Relaxed surfaces of Pt2Si3 (P63/mmc)

Miller indices refer to the conventional cell with roughly a = 3.9 Å, c = 12.0 Å. A slab's termination, or an adsorbate's site, needn't be the most stable one. Unless it was free, the lattice is the bulk crystal's, which may come from another functional.

A (10-10) slab (12 Pt and 18 Si atoms), relaxed in r2SCAN:
30
Lattice="3.9097 0 0 0 12.011 0 0 0 24.3778" pbc="T T F"
Si 0 3.003 7.589
Si 1.955 6.734 8.255
Si 1.955 11.283 8.255
Pt 1.955 1.66 8.444
Pt 1.955 4.346 8.444
Si 0 0.734 9.429
Si 0 5.272 9.429
Pt 0 7.663 9.388
Pt 0 10.354 9.388
Si 1.955 9.008 10.359
Si 1.955 3.003 10.599
Si 0 6.77 11.59
Si 0 11.247 11.59
Pt 0 1.654 11.717
Pt 0 4.351 11.717
Pt 1.955 7.66 12.661
Pt 1.955 10.357 12.661
Si 1.955 0.764 12.787
Si 1.955 5.241 12.787
Si 0 9.008 13.779
Si 0 3.003 14.019
Si 1.955 6.739 14.949
Si 1.955 11.277 14.949
Pt 1.955 1.657 14.99
Pt 1.955 4.348 14.99
Pt 0 7.665 15.934
Pt 0 10.351 15.934
Si 0 0.728 16.123
Si 0 5.277 16.123
Si 1.955 9.008 16.789

A (10-10) slab with Pt2Si beyond the crystal's formula (32 Pt and 46 Si atoms), relaxed in r2SCAN:
78
Lattice="7.8195 0 0 0 12.011 0 0 0 27.7637" pbc="T T F"
Si 3.964 3.374 7.682
Si 7.766 3.374 7.682
Pt 1.955 4.732 7.88
Si 1.955 7.074 8.068
Si 5.865 11.612 8.091
Pt 5.865 1.911 8.242
Si 5.865 6.953 8.477
Pt 1.955 2.11 8.609
Pt 5.865 4.559 8.841
Si 0.042 0.9 9.349
Si 3.868 0.9 9.349
Si 0.192 5.486 9.327
Si 3.718 5.486 9.327
Pt 4.144 10.524 9.375
Pt 7.585 10.524 9.375
Pt 0.099 7.849 9.466
Pt 3.811 7.849 9.466
Si 1.955 9.552 10.079
Si 5.865 8.93 10.45
Si 5.865 2.758 10.575
Si 1.955 2.992 10.771
Pt 0.055 4.505 11.528
Pt 3.855 4.505 11.528
Si 3.916 11.387 11.528
Si 7.814 11.387 11.528
Si 0.029 6.929 11.671
Si 3.88 6.929 11.671
Pt 3.931 1.757 11.787
Pt 7.798 1.757 11.787
Pt 1.955 10.43 12.492
Pt 5.865 10.425 12.54
Si 5.865 5.305 12.649
Si 1.955 5.311 12.729
Si 1.955 0.846 12.856
Si 5.865 0.829 12.909
Pt 1.955 7.711 12.929
Pt 5.865 7.716 12.866
Si 0.017 9.118 13.759
Si 3.893 9.118 13.759
Si 3.927 2.893 14.005
Si 7.803 2.893 14.005
Pt 5.865 4.3 14.835
Pt 1.955 4.295 14.898
Si 1.955 11.182 14.854
Si 5.865 11.165 14.908
Si 5.865 6.7 15.035
Si 1.955 6.706 15.115
Pt 1.955 1.586 15.224
Pt 5.865 1.581 15.272
Pt 0.021 10.254 15.976
Pt 3.888 10.254 15.976
Si 3.939 5.082 16.093
Si 7.79 5.082 16.093
Si 0.006 0.624 16.236
Si 3.904 0.624 16.236
Pt 3.964 7.506 16.236
Pt 7.765 7.506 16.236
Si 5.865 9.019 16.993
Si 1.955 9.253 17.189
Si 1.955 3.081 17.313
Si 5.865 2.459 17.685
Pt 4.008 4.162 18.298
Pt 7.721 4.162 18.298
Pt 0.234 1.487 18.389
Pt 3.676 1.487 18.389
Si 4.101 6.525 18.437
Si 7.628 6.525 18.437
Si 3.952 11.111 18.415
Si 7.778 11.111 18.415
Pt 1.955 7.452 18.923
Pt 5.865 9.901 19.155
Si 1.955 5.058 19.287
Pt 1.955 10.1 19.522
Si 1.955 0.399 19.673
Si 5.865 4.937 19.696
Pt 5.865 7.279 19.883
Si 0.054 8.637 20.082
Si 3.856 8.637 20.082

A (10-10) slab with Si2 beyond the crystal's formula (24 Pt and 38 Si atoms), relaxed in r2SCAN:
62
Lattice="7.8195 0 0 0 12.011 0 0 0 26.6351" pbc="T T F"
Si 7.817 1.082 7.916
Si 1.776 2.515 8.739
Si 6.022 2.501 8.736
Pt 3.897 1.28 9.215
Si 3.888 6.372 9.217
Si 7.812 6.462 9.243
Si 3.889 10.894 9.269
Pt 7.806 4.132 9.546
Si 7.811 11.149 9.462
Pt 3.888 3.974 9.583
Pt 1.966 7.424 10.309
Pt 5.824 7.411 10.268
Pt 7.805 1.529 10.41
Si 2.122 0.49 10.547
Si 5.68 0.459 10.511
Pt 1.944 10.137 10.55
Pt 5.847 10.11 10.532
Si 1.971 5.02 10.552
Si 5.817 5.016 10.555
Si 7.799 8.628 11.273
Si 3.898 8.737 11.324
Si 3.904 3.061 11.856
Si 0.012 3.362 11.931
Pt 5.823 1.551 12.624
Si 1.966 6.726 12.595
Si 5.848 6.717 12.584
Pt 1.987 1.576 12.685
Si 5.846 11.113 12.745
Si 1.983 11.157 12.773
Pt 1.969 4.35 13.016
Pt 5.859 4.31 13.019
Pt 3.915 7.701 13.616
Pt 7.805 7.661 13.619
Si 3.929 0.898 13.891
Si 7.791 0.854 13.862
Si 7.808 5.285 14.04
Pt 7.787 10.435 13.95
Pt 3.952 10.46 14.011
Si 3.926 5.294 14.051
Si 1.942 8.649 14.704
Si 5.87 8.95 14.779
Si 5.876 3.274 15.311
Si 1.976 3.383 15.362
Pt 0.011 1.874 16.085
Pt 3.927 1.901 16.103
Si 3.958 6.995 16.08
Si 7.803 6.991 16.083
Si 7.653 11.521 16.088
Si 4.094 11.552 16.124
Pt 1.969 10.482 16.226
Pt 7.808 4.587 16.326
Pt 3.951 4.6 16.367
Pt 1.968 7.879 17.089
Pt 5.887 8.036 17.052
Si 1.963 0.862 17.173
Si 5.885 1.117 17.366
Si 1.963 5.549 17.392
Si 5.887 5.639 17.418
Pt 5.878 10.731 17.42
Si 0.179 9.496 17.896
Si 3.752 9.51 17.899
Si 1.957 10.929 18.719

A (10-10) slab with Pt2Si2 beyond the crystal's formula (26 Pt and 38 Si atoms), relaxed in r2SCAN:
64
Lattice="3.9097 0 0 0 24.022 0 0 0 28.8924" pbc="T T F"
Pt 1.955 1.651 7.882
Si 0 0.621 8.535
Si 1.955 3.033 9.746
Si 1.955 14.961 9.795
Si 0 18.699 10.437
Si 0 23.221 10.437
Si 0 6.712 10.549
Si 0 11.241 10.528
Pt 0 4.344 10.656
Pt 0 13.629 10.681
Pt 0 16.317 10.655
Pt 0 1.672 10.882
Pt 1.955 19.647 11.542
Si 1.955 17.249 11.626
Pt 1.955 22.338 11.601
Si 1.955 0.689 11.745
Si 1.955 5.249 11.732
Pt 1.955 7.644 11.678
Pt 1.955 10.327 11.66
Si 1.955 12.723 11.68
Si 0 20.994 12.563
Si 0 8.98 12.653
Si 0 14.999 12.821
Si 0 3.148 12.918
Si 1.955 18.772 13.76
Si 1.955 23.25 13.832
Si 1.955 6.769 13.893
Si 1.955 11.241 13.853
Pt 1.955 16.355 13.924
Pt 1.955 1.651 14.01
Pt 1.955 4.355 14.046
Pt 1.955 13.659 13.958
Pt 0 19.667 14.846
Pt 0 10.363 14.935
Pt 0 22.371 14.882
Pt 0 7.667 14.968
Si 0 12.781 15.04
Si 0 17.253 14.999
Si 0 0.772 15.061
Si 0 5.25 15.132
Si 1.955 20.874 15.974
Si 1.955 9.023 16.071
Si 1.955 15.042 16.239
Si 1.955 3.028 16.329
Si 0 23.333 17.148
Si 0 11.299 17.212
Pt 0 13.695 17.232
Pt 0 16.378 17.214
Si 0 18.773 17.16
Pt 0 1.684 17.291
Si 0 6.773 17.267
Pt 0 4.375 17.351
Pt 1.955 22.35 18.011
Pt 1.955 7.705 18.237
Pt 1.955 10.393 18.211
Pt 1.955 19.678 18.236
Si 1.955 17.31 18.343
Si 1.955 12.781 18.364
Si 1.955 0.801 18.455
Si 1.955 5.323 18.456
Si 0 9.061 19.097
Si 0 20.989 19.146
Si 1.955 23.401 20.357
Pt 0 22.371 21.01

A (10-10) slab with Si2 beyond the crystal's formula (24 Pt and 38 Si atoms), relaxed in r2SCAN:
62
Lattice="7.8195 0 0 0 12.011 0 0 0 24.3778" pbc="T T F"
Si 0.03 3.003 7.514
Si 3.884 3.003 7.504
Si 5.859 9.008 7.977
Si 5.864 6.638 8.117
Si 5.864 11.379 8.117
Si 1.962 6.752 8.251
Si 1.962 11.265 8.251
Pt 1.96 1.652 8.416
Pt 5.862 1.672 8.353
Pt 5.862 4.333 8.353
Pt 1.96 4.354 8.416
Pt 7.782 7.658 9.342
Pt 7.782 10.358 9.342
Si 3.916 0.76 9.414
Si 7.817 0.755 9.389
Si 3.916 5.245 9.414
Si 7.817 5.251 9.389
Pt 3.951 7.653 9.354
Pt 3.951 10.363 9.354
Si 1.958 9.008 10.37
Si 5.857 3.003 10.538
Si 5.864 9.008 10.542
Si 1.963 3.003 10.567
Si 0.003 6.784 11.578
Si 3.908 6.778 11.586
Si 0.003 11.232 11.578
Si 3.908 11.238 11.586
Pt 3.91 1.645 11.699
Pt 7.818 1.638 11.676
Pt 3.91 4.361 11.699
Pt 7.818 4.368 11.676
Pt 5.866 7.643 12.702
Pt 1.955 7.65 12.679
Pt 1.955 10.366 12.679
Pt 5.866 10.373 12.702
Si 1.957 0.773 12.791
Si 5.861 0.779 12.8
Si 1.957 5.233 12.791
Si 5.861 5.227 12.8
Si 0 3.003 13.836
Si 0.008 9.008 13.84
Si 3.902 9.008 13.811
Si 3.906 3.003 14.007
Pt 1.914 1.648 15.024
Pt 5.902 1.653 15.036
Pt 1.914 4.358 15.024
Pt 5.902 4.353 15.036
Si 1.949 6.766 14.963
Si 5.867 6.76 14.988
Si 1.949 11.251 14.963
Si 5.867 11.256 14.988
Pt 0.002 7.678 16.025
Pt 3.905 7.657 15.962
Pt 0.002 10.339 16.025
Pt 3.905 10.359 15.962
Si 3.903 0.746 16.127
Si 3.903 5.259 16.127
Si 0.001 0.632 16.261
Si 0.001 5.373 16.261
Si 0.005 3.003 16.401
Si 1.981 9.008 16.874
Si 5.835 9.008 16.863

A (10-10) slab with Si3 beyond the crystal's formula (14 Pt and 24 Si atoms), relaxed in r2SCAN:
38
Lattice="3.9097 0 0 0 12.011 0 0 0 25.5064" pbc="T T F"
Si 1.955 11.553 7.022
Si 1.955 1.931 7.094
Si 1.955 6.76 7.272
Pt 1.955 4.31 7.507
Pt 0 10.57 8.094
Si 0 0.993 8.299
Si 0 5.363 8.276
Pt 0 7.8 8.336
Si 1.955 9.185 9.097
Si 1.955 3.066 9.601
Si 0 11.371 10.351
Si 0 6.908 10.542
Pt 0 4.477 10.555
Pt 0 1.744 10.669
Pt 1.955 10.414 11.342
Si 1.955 5.333 11.602
Si 1.955 0.812 11.765
Pt 1.955 7.725 11.752
Si 0 9.147 12.602
Si 0 2.864 12.904
Si 1.955 11.199 13.741
Pt 1.955 4.286 13.755
Si 1.955 6.678 13.905
Pt 1.955 1.597 14.165
Pt 0 10.267 14.837
Si 0 5.103 14.965
Pt 0 7.534 14.951
Si 0 0.64 15.156
Si 1.955 8.945 15.905
Si 1.955 2.826 16.41
Pt 0 4.211 17.171
Si 0 6.648 17.23
Si 0 11.018 17.208
Pt 0 1.441 17.412
Pt 1.955 7.701 18
Si 1.955 5.251 18.235
Si 1.955 10.08 18.413
Si 1.955 0.458 18.485

A (10-10) slab with Si2 beyond the crystal's formula (12 Pt and 20 Si atoms), relaxed in r2SCAN:
32
Lattice="3.9097 0 0 0 12.011 0 0 0 24.3778" pbc="T T F"
Si 0 9.456 7.279
Si 0 2.718 7.731
Si 1.955 10.822 7.871
Si 1.955 6.357 8.003
Pt 1.955 1.184 8.096
Pt 1.955 3.987 8.408
Pt 0 7.459 8.927
Si 0 0.427 9.286
Si 0 5.054 9.426
Pt 0 10.092 9.692
Si 1.955 8.695 10.301
Si 1.955 3.133 10.698
Pt 0 1.606 11.38
Si 0 6.777 11.366
Si 0 11.216 11.778
Pt 0 4.36 11.851
Pt 1.955 7.651 12.527
Si 1.955 0.795 12.6
Si 1.955 5.234 13.012
Pt 1.955 10.405 12.998
Si 0 8.878 13.679
Si 0 3.316 14.077
Pt 1.955 1.919 14.686
Si 1.955 6.957 14.952
Si 1.955 11.584 15.092
Pt 1.955 4.552 15.451
Pt 0 8.024 15.969
Pt 0 10.827 16.282
Si 0 5.653 16.375
Si 0 1.189 16.507
Si 1.955 9.293 16.647
Si 1.955 2.555 17.099

A (10-10) slab with Si3 beyond the crystal's formula (30 Pt and 48 Si atoms), relaxed in r2SCAN:
78
Lattice="7.8195 0 0 0 12.011 0 0 0 27.7637" pbc="T T F"
Si 3.96 2.923 7.681
Si 7.769 2.923 7.681
Si 1.955 6.327 8.151
Si 5.865 6.531 8.216
Si 1.955 11.353 8.323
Pt 5.865 1.466 8.442
Pt 1.955 3.904 8.426
Pt 5.865 4.191 8.458
Si 5.865 11.124 8.539
Pt 0.068 7.436 9.237
Pt 3.842 7.436 9.237
Si 0.159 0.587 9.309
Si 3.751 0.587 9.309
Si 0.054 5.035 9.46
Si 3.856 5.035 9.46
Pt 3.925 10.152 9.542
Pt 7.804 10.152 9.542
Si 5.865 8.694 10.17
Si 1.955 8.846 10.308
Si 1.955 2.936 10.624
Si 5.865 2.957 10.625
Pt 0.03 1.567 11.529
Pt 3.879 1.567 11.529
Si 0.017 6.671 11.51
Si 3.893 6.671 11.51
Si 3.937 11.159 11.679
Si 7.792 11.159 11.679
Pt 0.001 4.284 11.843
Pt 3.908 4.284 11.843
Pt 1.955 7.604 12.535
Pt 5.865 7.65 12.456
Si 1.955 0.676 12.669
Si 5.865 0.752 12.706
Pt 1.955 10.307 12.841
Si 1.955 5.179 12.916
Si 5.865 5.236 12.865
Pt 5.865 10.348 12.932
Si 3.92 8.967 13.768
Si 7.809 8.967 13.768
Si 0.01 3.044 13.996
Si 3.899 3.044 13.996
Pt 1.955 1.663 14.832
Si 5.865 6.832 14.848
Pt 5.865 1.704 14.923
Si 1.955 6.775 14.898
Si 1.955 11.259 15.058
Si 5.865 11.335 15.095
Pt 5.865 4.407 15.228
Pt 1.955 4.361 15.308
Pt 3.911 7.727 15.921
Pt 7.818 7.727 15.921
Si 0.027 0.852 16.085
Si 3.882 0.852 16.085
Pt 3.94 10.444 16.235
Pt 7.789 10.444 16.235
Si 3.927 5.34 16.254
Si 7.802 5.34 16.254
Si 1.955 9.054 17.139
Si 5.865 9.075 17.14
Si 5.865 3.165 17.455
Si 1.955 3.317 17.594
Pt 0.015 1.859 18.221
Pt 3.894 1.859 18.221
Si 3.964 6.976 18.304
Si 7.765 6.976 18.304
Pt 3.978 4.575 18.527
Pt 7.752 4.575 18.527
Si 4.069 11.424 18.455
Si 7.66 11.424 18.455
Si 1.955 0.887 19.225
Pt 1.955 7.82 19.305
Pt 5.865 8.107 19.337
Pt 1.955 10.545 19.322
Si 5.865 0.658 19.441
Si 1.955 5.48 19.548
Si 5.865 5.684 19.613
Si 0.05 9.088 20.083
Si 3.859 9.088 20.083
